Relaxed structures: R-3c GaF3(01-12) on P43212 ZnP2(001)

1 cell of GaF3(01-12) on 1 of ZnP2(001), with [01-1-1] along [100]; the film is strained by +4.3% and −3.2% in the plane and +0.7% along its normal. The learned potential PET-MAD placed the film on the substrate, for up to three pairs of terminations. DFT then relaxed up to 6 Å on each side of the interface, with the rest of the substrate held and the rest of the film rigid, and the same atoms of each slab alone.

The interface (36 F, 12 Ga, 16 P and 8 Zn atoms), relaxed in r2SCAN+rVV10:
72
Lattice="5.0366 0 0 0 5.0366 0 0 0 51.84" pbc="T T F"
P 3.63 1.012 6.589
Zn 2.032 4.403 6.996
P 2.632 2.392 7.938
P 0.034 0.035 7.983
P 0.971 1.59 9.181
Zn 4.339 3.268 9.328
Zn 1.743 0.681 11.181
P 3.431 4.037 11.335
P 4.995 4.94 12.529
P 2.56 2.422 12.563
P 4.124 1.519 13.757
Zn 0.775 3.2 13.911
Zn 3.2 0.775 15.772
P 1.519 4.124 15.926
P 2.422 2.56 17.12
P 4.94 4.995 17.155
P 4.039 3.427 18.356
Zn 0.685 1.739 18.506
Zn 3.308 4.37 20.367
P 1.651 1.038 20.52
P 0.102 0.089 21.663
P 2.423 2.701 21.779
Zn 4.27 1.871 22.846
P 0.86 3.553 23.027
F 3.448 0.335 23.985
F 0.197 1.724 25.252
F 2.775 2.454 25.261
Ga 1.157 3.387 25.55
Ga 3.63 0.802 25.748
F 4.596 4.248 26.086
F 2.038 4.951 26.16
F 1.304 2.792 27.391
F 3.815 1.45 27.472
F 3.021 4.294 28.762
F 0.499 4.923 28.764
Ga 3.972 0.823 29.235
Ga 1.45 3.345 29.19
F 2.409 1.778 29.667
F 4.929 2.394 29.671
F 4.161 0.211 30.985
F 1.624 3.977 30.985
F 0.841 1.78 32.305
F 3.354 2.404 32.301
Ga 4.317 0.833 32.766
Ga 1.8 3.35 32.762
F 0.242 4.297 33.224
F 2.761 4.912 33.227
F 4.493 1.459 34.542
F 1.994 2.729 34.541
F 3.71 4.299 35.861
F 1.187 4.923 35.858
Ga 4.669 0.832 36.319
Ga 2.149 3.351 36.323
F 3.111 1.778 36.781
F 0.594 2.394 36.784
F 4.863 0.211 38.098
F 2.325 3.977 38.099
F 1.542 1.78 39.418
F 4.056 2.404 39.415
Ga 5.013 0.827 39.835
Ga 2.5 3.343 39.914
F 0.937 4.306 40.333
F 3.457 4.923 40.328
F 0.123 1.512 41.572
F 2.647 2.781 41.731
F 4.387 4.258 42.998
F 1.781 4.862 43.056
Ga 0.255 0.814 43.266
Ga 2.807 3.292 43.608
F 3.793 1.645 43.906
F 1.24 2.223 43.947
F 2.976 3.902 45.232

The strained slab of R-3c GaF3(01-12) alone (36 F and 12 Ga atoms), relaxed in r2SCAN+rVV10:
48
Lattice="5.0366 0 0 0 5.0366 0 0 0 34.56" pbc="T T F"
F 3.483 0.301 6.59
F 0.182 1.974 7.88
F 2.667 2.552 7.922
Ga 3.655 0.905 8.217
Ga 1.17 3.384 8.56
F 4.679 4.371 8.768
F 2.074 4.977 8.828
F 3.814 1.415 10.094
F 1.3 2.679 10.252
F 3.005 4.304 11.495
F 0.488 4.919 11.487
Ga 3.96 0.848 11.908
Ga 1.447 3.365 11.99
F 2.404 1.787 12.406
F 4.923 2.403 12.41
F 4.155 0.219 13.723
F 1.618 3.986 13.724
F 0.835 1.789 15.044
F 3.348 2.413 15.04
Ga 4.311 0.842 15.505
Ga 1.794 3.359 15.501
F 0.236 4.305 15.963
F 2.755 4.921 15.966
F 4.487 1.467 17.281
F 1.988 2.738 17.28
F 3.704 4.307 18.6
F 1.181 4.931 18.597
Ga 4.663 0.84 19.058
Ga 2.143 3.36 19.062
F 3.105 1.787 19.519
F 0.588 2.403 19.523
F 4.857 0.219 20.837
F 2.319 3.986 20.838
F 1.536 1.789 22.157
F 4.05 2.413 22.154
Ga 5.007 0.835 22.574
Ga 2.494 3.352 22.653
F 0.931 4.314 23.072
F 3.451 4.931 23.067
F 0.117 1.521 24.311
F 2.642 2.789 24.47
F 4.381 4.266 25.737
F 1.775 4.871 25.794
Ga 0.249 0.823 26.005
Ga 2.801 3.301 26.346
F 3.787 1.654 26.644
F 1.234 2.232 26.686
F 2.97 3.911 27.97
